Relaxed structures: amorphous Ta56Y44 oxide

A learned potential made each cell by melting and quenching, and DFT then relaxed it at 0 K.

A cell of the glass, with its volume free (O66Ta18Y14), relaxed in r2SCAN+rVV10:
98
Lattice="10.9946 0 0 0 10.9946 0 0 0 10.9946" pbc="T T T"
O 3.118 4.386 0.021
Ta 7.936 0.341 0.112
O 9.334 5.778 0.538
Y 8.188 3.883 0.669
Y 4.66 5.844 0.883
Ta 1.329 3.311 1.227
O 0.845 7.851 1.237
Ta 2.779 8.517 1.182
O 7.444 9.87 1.243
O 10.247 10.526 1.295
O 2.665 1.978 1.367
O 8.021 1.627 1.489
O 4.462 9.564 1.513
O 6.343 4.364 1.725
O 6.066 7.293 1.674
O 10.926 2.358 1.891
O 5.155 1.903 2.003
O 1.177 4.848 2.28
O 3.28 7.062 2.267
Ta 6.197 8.967 2.308
Ta 0.074 9.176 2.447
O 1.988 9.92 2.376
Y 10.238 6.118 2.483
O 9.424 8.224 2.61
O 9 4.24 2.78
Y 3.685 0.379 2.888
O 3.971 4.44 2.87
Y 9.535 1.135 3.113
Ta 5.461 3.427 3.118
O 5.469 10.218 3.769
O 0.548 7.499 3.866
Y 2.263 5.902 3.983
O 7.071 8.354 3.975
O 10.727 10.193 4.061
O 8.051 2.426 4.339
Ta 8.331 4.367 4.541
O 2.627 1.225 4.594
O 5.141 2.094 4.62
O 6.419 4.613 4.564
O 9.096 6.114 4.57
O 8.143 10.769 4.656
Y 9.437 8.255 4.85
O 0.749 4.545 5.047
O 10.664 1.744 5.08
O 3.753 6.917 5.258
Ta 6.668 9.73 5.288
O 2.567 9.559 5.408
O 3.334 4.035 5.512
Ta 3.679 2.226 5.814
Y 0.943 10.922 5.828
Y 8.584 1.366 6.23
Ta 0.22 3.272 6.204
O 9.312 3.806 6.155
Y 4.954 5.322 6.307
O 7.687 8.325 6.372
O 5.092 9.615 6.362
Ta 3.484 8.379 6.475
O 1.763 2.061 6.808
O 9.947 9.75 6.777
O 7.33 10.658 7.143
O 3.966 0.912 7.25
O 5.288 3.311 7.336
O 1.903 7.64 7.323
O 5.156 7.225 7.397
O 7.032 5.347 7.491
O 10.269 1.853 7.657
O 7.618 2.113 7.987
Ta 8.556 9.274 7.952
O 0.604 4.096 8.066
O 3.495 5.328 8.115
O 1.327 10.596 8.063
Ta 6.783 3.641 8.426
O 3.594 9.08 8.397
O 8.639 7.373 8.541
Y 5.323 10.511 8.492
Ta 2.46 1.045 8.575
Ta 6.605 7.014 8.551
O 6.69 8.884 8.985
O 3.055 2.834 9.06
Ta 2.299 4.617 9.221
Ta 2.009 8.136 9.203
Ta 10.365 2.773 9.284
O 8.94 4.137 9.348
O 0.064 8.422 9.32
O 1.38 6.289 9.634
O 8.868 10.281 9.607
Y 10.172 6.243 9.678
O 3.734 0.467 9.83
O 0.919 1.53 9.777
O 6.045 6.135 10.03
O 6.263 3.408 10.215
Y 0.054 10.498 10.165
O 6.348 0.673 10.29
O 9.331 1.66 10.383
O 0.469 3.93 10.569
O 3.371 7.472 10.627
O 2.004 9.575 10.6
Y 4.448 2.256 10.903

A cell of the glass, with its volume free (O66Ta18Y14), relaxed in r2SCAN+rVV10:
98
Lattice="10.985 0 0 0 10.985 0 0 0 10.985" pbc="T T T"
Ta 7.608 5.849 0.27
O 0.356 9.641 0.335
Ta 3.397 5.115 0.418
O 9.34 6.285 0.444
Y 5.905 2.929 0.475
O 4.541 6.642 0.697
Y 0.524 2.628 0.818
Y 0.301 7.265 0.813
Ta 8.28 0.61 0.884
O 6.947 10.218 0.931
O 2.163 6.21 1.377
O 4.004 3.719 1.54
O 4.459 9.227 1.54
O 4.901 1.186 1.599
O 6.968 7.145 1.737
O 7.032 4.468 1.771
O 1.572 0.77 1.926
O 7.629 1.981 1.978
O 9.571 10.918 2.077
Ta 0.615 10.181 2.277
Ta 5.471 10.565 2.341
O 9.861 3.321 2.383
O 10.153 8.413 2.377
O 1.817 8.778 2.479
O 10.951 5.784 2.71
Y 3.564 7.433 2.656
O 1.401 3.35 2.772
Y 3.175 1.942 2.986
Ta 8.097 3.638 3.138
O 5.14 5.863 3.509
O 8.345 5.642 3.575
Ta 6.671 6.946 3.644
O 6.913 10.653 3.64
Ta 9.874 7.114 3.686
Ta 0.092 4.165 3.857
O 5.551 8.51 3.899
O 4.378 10.927 3.938
O 0.221 10.589 4.097
O 8.282 8.037 4.247
Y 9.029 10.184 4.345
O 6.762 3.176 4.501
O 3.578 3.327 4.605
O 2.677 6.554 4.595
O 9.361 3.72 4.741
O 10.962 8.163 4.831
O 2.121 1.212 4.987
O 8.762 1.249 5.027
O 10.691 5.829 5.162
Ta 5.646 10.083 5.281
Y 5.175 4.639 5.376
O 1.066 3.657 5.458
O 6.727 6.252 5.597
Ta 1.32 7.031 5.712
Ta 7.481 1.95 6.081
Ta 2.571 2.647 6.086
O 7.368 9.659 6.069
O 5.863 0.858 6.248
Y 0.989 10.66 6.253
Y 8.843 5.343 6.391
O 4.796 9.016 6.475
O 9.897 9.89 6.455
O 1.882 8.626 6.585
O 4.378 3.102 6.907
O 7.663 3.606 7.076
O 1.438 6.106 7.33
O 2.735 0.956 7.38
O 8.504 7.399 7.417
O 4.85 5.487 7.461
Y 5.98 7.409 7.64
Ta 8.591 9.23 7.634
O 8.04 1.129 7.733
O 10.232 4.565 7.898
O 2.138 3.588 7.988
O 10.962 0.801 8.076
Ta 4.014 4.15 8.53
Y 2.354 7.786 8.639
Y 6.114 0.48 8.664
O 6.91 9.439 8.683
Y 8.921 2.913 9.027
O 4.404 7.905 9.01
O 1.744 9.983 8.994
Ta 0.816 4.809 9.058
Ta 2.995 0.675 9.231
O 9.662 9.572 9.201
O 4.329 2.128 9.318
O 2.914 5.6 9.349
O 0.635 6.589 9.747
O 4.392 10.528 9.748
Ta 0.057 10.817 9.664
O 6.906 6.889 9.865
O 10.587 3.742 10.157
O 4.968 4.44 10.165
O 1.552 1.2 10.325
O 7.214 1.414 10.336
O 7.666 4.157 10.313
O 9.822 1.117 10.705
O 1.914 3.97 10.716
Y 5.547 8.453 10.722

A cell of the glass, with its volume free (O66Ta18Y14), relaxed in r2SCAN+rVV10:
98
Lattice="10.9766 0 0 0 10.9766 0 0 0 10.9766" pbc="T T T"
O 4.688 5.51 0.026
O 9.323 8.422 0.181
Y 3.391 9.25 0.53
O 10.929 3.529 0.652
O 1.186 8.524 0.687
O 3.692 0.41 0.785
O 4.668 2.956 0.833
O 5.477 8.615 0.807
O 8.046 10.569 0.846
O 8.671 1.952 1.015
O 9.935 5.961 0.955
Ta 5.631 4.478 1.189
Ta 6.962 1.099 1.345
Ta 0.926 5.038 1.274
Ta 2.889 2.046 1.42
Ta 8.543 7.261 1.543
Y 8.987 3.963 1.706
O 2.433 4.052 1.804
O 1.262 1.357 2.038
Y 10.131 0.487 2.107
O 7.431 5.532 2.17
O 6.73 2.835 2.421
O 1.633 6.392 2.544
Ta 0.958 8.211 2.534
O 2.999 8.73 2.615
O 7.501 8.258 2.74
O 6.194 0.048 2.773
O 10.06 7.784 2.827
O 10.873 4.579 2.991
O 5.095 4.836 3.063
O 0.516 10.065 3.115
O 3.47 2.233 3.269
O 8.776 10.51 3.636
O 10.4 1.903 3.967
O 8.68 3.993 3.996
Ta 6.878 4.51 4.079
Y 2.922 4.817 4.114
Ta 7.146 9.665 4.135
Y 1.672 1.046 4.322
Y 5.176 1.395 4.283
O 3.5 10.748 4.442
O 1.351 8.189 4.528
O 5.337 8.588 4.519
Ta 3.464 8.88 4.458
Ta 10.679 3.635 4.593
O 1.516 3.175 4.874
Y 10.248 9.26 4.915
O 3.401 6.892 5.003
O 6.945 5.93 5.19
O 6.307 3.115 5.272
O 1.091 5.61 5.383
O 6.4 10.966 5.388
O 8.058 9.027 5.69
O 0.568 10.792 5.867
O 3.972 2.004 6.119
O 4.394 4.749 6.154
Y 5.282 6.819 6.275
Ta 1.63 7.117 6.325
O 10.017 4.01 6.391
O 2.729 9.008 6.388
O 0.187 8.372 6.735
Ta 5.073 3.163 6.979
O 5.307 8.796 7.344
Y 6.883 10.385 7.414
O 3.236 6.886 7.57
Ta 0.892 10.205 7.678
O 5.979 1.51 7.917
Ta 10.596 4.623 8.046
O 0.731 6.25 7.997
O 6.94 4.157 8.074
Ta 3.587 8.971 8.236
O 2.787 10.833 8.156
O 0.273 0.817 8.265
O 1.163 3.771 8.562
O 6.161 6.609 8.605
O 4.215 3.455 8.671
O 8.437 0.434 8.79
O 9.253 6.029 8.866
O 1.749 8.751 8.947
O 10.289 9.402 8.85
O 9.544 3.441 9.162
Y 3.117 5.337 9.239
Y 7.58 2.343 9.253
Ta 7.491 5.486 9.322
O 7.334 9.198 9.377
Y 4.155 1.252 9.539
O 4.728 9.965 9.556
O 3.977 7.703 9.784
Y 0.084 7.532 9.853
Y 0.321 2.126 9.958
Ta 5.915 8.14 10.092
Ta 9.049 10.155 10.117
O 2.404 2.294 10.511
O 1.48 5.857 10.626
O 6.197 1.295 10.651
O 7.22 4.192 10.812
O 10.448 0.22 10.892
O 7.303 6.861 10.86

A cell of the glass, with its volume free (O66Ta18Y14), relaxed in r2SCAN+rVV10:
98
Lattice="10.9277 0 0 0 10.9277 0 0 0 10.9277" pbc="T T T"
Y 9.135 9.085 0.383
Y 8.819 2.113 0.59
O 8.695 4.34 0.695
O 7.32 7.848 0.663
O 2.325 5.19 1.008
O 0.181 2.765 1.102
O 4.449 0.324 1.253
Y 0.014 5.015 1.339
Ta 7.746 5.979 1.331
O 9.551 6.804 1.383
Y 5.863 9.556 1.449
Y 3.117 7.155 1.639
O 1.953 1.238 1.736
O 7.19 2.162 2.092
O 10.422 9.423 2.226
O 7.93 10.124 2.157
O 9.799 1.141 2.314
O 6.35 4.935 2.348
O 4.987 7.775 2.64
O 1.17 7.553 2.713
O 4.386 2.569 2.771
O 2.661 9.894 2.819
Ta 3.78 0.693 2.915
Ta 0.59 1.993 3.024
Ta 6.091 3.232 3.064
O 9.388 4.947 3.242
O 7.543 7.021 3.151
O 0.986 3.898 3.345
O 3.153 5.732 3.388
Ta 9.192 10.627 3.44
Ta 1.047 9.274 3.465
O 5.287 10.522 3.572
Y 9.679 7.155 3.679
O 0.308 0.178 4.012
O 2.174 1.655 4.088
Ta 5.98 7.409 4.202
O 10.036 2.429 4.458
O 9.843 9.129 4.624
Ta 2.173 5.02 4.718
O 0.388 5.976 4.7
Ta 10.207 4.274 4.837
O 6.335 2.923 4.902
O 8.232 0.272 4.974
O 6.791 8.994 4.979
O 4.149 0.857 5.129
O 4.416 8.51 5.195
O 5.59 6.018 5.292
O 1.666 9.125 5.303
O 3.646 3.967 5.547
Ta 5.298 10.215 5.713
O 8.574 7.016 5.776
Y 1.846 0.498 6.01
O 0.847 3.903 6.013
O 2.727 6.44 5.963
Y 8.044 2.071 6.134
O 8.833 4.393 6.102
Ta 4.493 2.422 6.365
Y 8.44 9.188 6.469
Ta 2.955 8.228 6.554
O 6.005 1.044 6.794
O 3.592 10.104 6.907
Y 4.482 5.517 7.211
O 2.981 1.933 7.255
O 9.824 2.227 7.408
O 6.291 9.636 7.356
Ta 8.465 6.133 7.47
O 0.351 10.729 7.511
O 5.433 3.471 7.622
O 10.494 6.299 7.743
O 8.432 0.119 7.819
O 6.589 5.917 7.933
O 4.24 7.694 7.929
O 1.671 8.351 7.995
Y 0.009 4.055 8.111
O 2.161 5.192 8.267
O 8.289 7.818 8.36
Ta 10.116 0.74 8.563
O 8.731 4.569 8.647
Ta 6.516 0.22 8.839
Ta 0.727 7.043 9.121
O 4.747 0.173 9.234
Y 6.711 4.079 9.373
O 0.164 2.244 9.534
Y 6.224 7.619 9.545
Y 3.276 9.488 9.458
O 7.226 1.871 9.645
O 4.532 5.2 9.604
O 10.652 8.233 10.008
O 1.83 0.08 10.127
Ta 2.758 4.994 10.074
O 0.461 5.273 10.085
O 7.032 9.879 10.125
O 2.776 3.022 10.245
O 2.369 7.099 10.247
O 9.619 0.234 10.378
O 6.716 5.754 10.69
Ta 1.558 1.75 10.822
O 4.551 8.482 10.898

A cell of the glass, with its volume free (O66Ta18Y14), relaxed in r2SCAN+rVV10:
98
Lattice="10.8193 0 0 0 10.8193 0 0 0 10.8193" pbc="T T T"
O 0.833 1.381 0.146
O 9.083 2.456 0.121
Ta 9.85 0.591 0.335
O 1.521 6.588 0.691
O 10.426 9.62 0.744
Y 3.552 0.692 0.766
O 7.951 0.223 0.867
O 3.221 8.973 0.899
O 7.156 8.123 0.993
O 0.277 4.022 1.144
O 9.67 6.837 1.233
O 5.582 10.65 1.232
O 6.427 2.6 1.282
O 2.764 2.74 1.278
O 4.915 6.023 1.34
Ta 3.253 6.973 1.51
Ta 1.09 2.431 2.046
Y 4.491 3.948 2.14
O 7.397 5.415 2.235
O 10.456 1.037 2.314
Ta 6.486 1.095 2.422
O 2.718 5.313 2.359
Ta 8.306 7.306 2.47
Y 0.547 5.758 2.608
O 4.547 1.687 2.718
O 2.219 0.522 2.758
O 1.677 7.86 2.911
Y 0.319 9.698 2.897
O 9.559 3.381 3.102
O 4.039 7.399 3.398
O 9.094 8.733 3.389
O 7.912 0.404 3.496
O 6.629 7.643 3.523
O 6.794 2.869 3.705
O 1.446 3.13 3.721
Ta 8.121 4.394 3.688
O 9.333 6.046 3.848
O 5.452 10.642 3.991
Ta 3.689 0.531 4.11
O 4.538 4.735 4.285
Y 9.447 1.583 4.476
Ta 5.518 6.494 4.565
Ta 2.567 7.772 4.674
O 1.701 6.006 4.822
O 3.009 9.681 4.842
O 10.729 10.664 4.788
Y 7.189 9.629 4.979
O 6.87 5.207 5.071
O 3.837 1.902 5.354
O 0.781 8.31 5.376
O 8.603 3.45 5.512
Y 2.572 4.035 5.545
Y 5.967 3.184 5.8
O 4.094 7.142 5.868
O 6.475 7.604 5.913
O 7.272 1.155 6.087
O 0.483 4.016 6.334
Y 0.048 6.387 6.442
Ta 10.754 9.677 6.495
O 8.78 9.973 6.613
O 10.001 1.472 6.87
O 4.232 4.401 7.029
O 5.897 9.847 6.985
Ta 9.625 3.618 7.142
Ta 5.271 8.095 7.345
O 9.185 5.362 7.421
O 1.273 10.482 7.391
Ta 8.238 0.756 7.641
O 10.336 8.17 7.632
O 1.832 6.181 7.691
O 5.598 2.415 7.833
O 2.875 2.169 7.915
O 3.541 8.78 7.854
Y 4.6 0.467 8.198
O 8.196 2.651 8.181
O 5.995 7 8.593
Y 1.026 1.369 8.685
Ta 4.103 3.478 8.687
O 10.636 3.316 8.929
O 6.98 0.449 9.153
O 9.758 0.318 9.267
Ta 1.863 6.041 9.535
O 1.379 8.18 9.517
O 8.084 8.843 9.566
O 2.754 10.764 9.625
O 2.595 4.321 9.661
O 10.743 5.813 9.72
O 5.172 9.406 9.733
Ta 3.073 8.893 9.755
O 5.395 4.351 9.866
O 4.578 1.859 9.999
Y 6.844 2.657 9.985
Y 10.048 8.001 9.991
O 3.589 6.93 10.16
O 8.137 4.821 10.263
Ta 9.865 4.158 10.445
Y 6.377 6.17 10.539
Ta 6.855 9.719 10.635

A cell of the glass, with its volume free (O66Ta18Y14), relaxed in r2SCAN+rVV10:
98
Lattice="10.924 0 0 0 10.924 0 0 0 10.924" pbc="T T T"
O 6.498 2.522 0.006
Ta 5.716 6.601 0.075
Y 1.901 6.894 0.14
O 9.998 10.664 0.164
O 4.055 5.747 0.346
O 9.323 2.132 0.374
Y 3.205 3.563 0.361
Ta 5.672 0.846 0.747
O 3.879 1.46 0.655
O 6.912 5.425 0.95
O 1.704 10.83 0.932
Ta 10.381 8.969 1.035
O 1.242 3.005 1.188
O 8.838 8.02 1.213
Y 7.99 3.517 1.515
O 9.465 5.386 1.521
O 5.796 7.661 1.605
Y 0.062 1.266 1.739
O 2.038 5.406 1.835
O 0.776 7.835 1.812
Ta 0.246 4.559 1.923
O 5.133 10.426 2.063
O 6.473 1.727 2.394
O 4.353 3.477 2.397
O 10.041 3.101 2.711
O 10.495 10.126 2.677
Y 7.779 6.768 2.762
O 3.621 7.772 2.997
Y 4.203 5.577 3.221
Ta 5.151 8.931 3.182
O 7.622 4.555 3.46
O 7.011 8.759 3.525
Ta 5.223 2.415 3.742
O 0.301 5.16 3.731
Y 1.484 7.29 3.879
O 0.515 1.364 4.093
O 6.088 6.335 4.33
O 4.026 1.234 4.38
O 1.628 9.471 4.41
Ta 0.072 10.533 4.564
O 2.796 5.856 4.724
O 8.907 7.102 4.679
O 5.127 4.051 4.788
O 7.007 2.488 4.894
O 4.861 9.492 4.947
Y 10.701 3.346 4.968
O 9.312 10.083 5.076
Ta 6.894 4.769 5.179
Y 7.613 8.98 5.611
O 8.923 4.559 5.74
Y 3.176 10.526 5.884
O 0.408 6.912 6.061
O 9.611 1.907 6.309
Ta 9.543 6.367 6.306
O 7.19 0.157 6.478
Ta 7.784 1.898 6.536
O 0.612 10.515 6.571
O 7.239 6.185 6.669
Y 2.466 5.777 6.781
O 2.398 8.437 6.816
O 1.951 1.688 6.879
O 3.697 4.018 6.852
O 0.665 4.28 6.908
O 4.739 1.35 7.215
O 6.846 3.601 7.198
O 9.12 8.004 7.213
O 4.436 6.887 7.41
O 6.444 8.797 7.539
Ta 3.49 2.569 7.887
Y 0.244 8.509 7.943
Ta 0.671 0.835 8.085
Ta 6.273 7.015 8.088
O 3.835 10.068 8.06
O 10.034 5.768 8.326
Y 5.937 10.748 8.373
O 9.769 0.057 8.512
Ta 3.397 8.25 8.452
O 7.557 1.716 8.599
Ta 0.321 4.243 8.804
O 1.928 6.968 8.785
O 10.663 2.426 8.938
O 2.176 4.077 9.091
O 1.299 10.242 9.061
Ta 6.617 3.568 9.183
O 5.825 5.31 9.173
O 2.303 1.463 9.344
O 4.642 3.015 9.39
O 4.999 7.811 9.59
O 7.332 7.194 9.721
O 8.218 4.231 9.871
Ta 8.86 0.876 9.998
O 10.768 8.062 10.254
O 4.817 10.637 10.298
Y 9.191 6.281 10.406
O 2.866 8.824 10.358
Ta 2.813 10.793 10.417
O 7.265 0.013 10.574
O 0.312 5.145 10.623
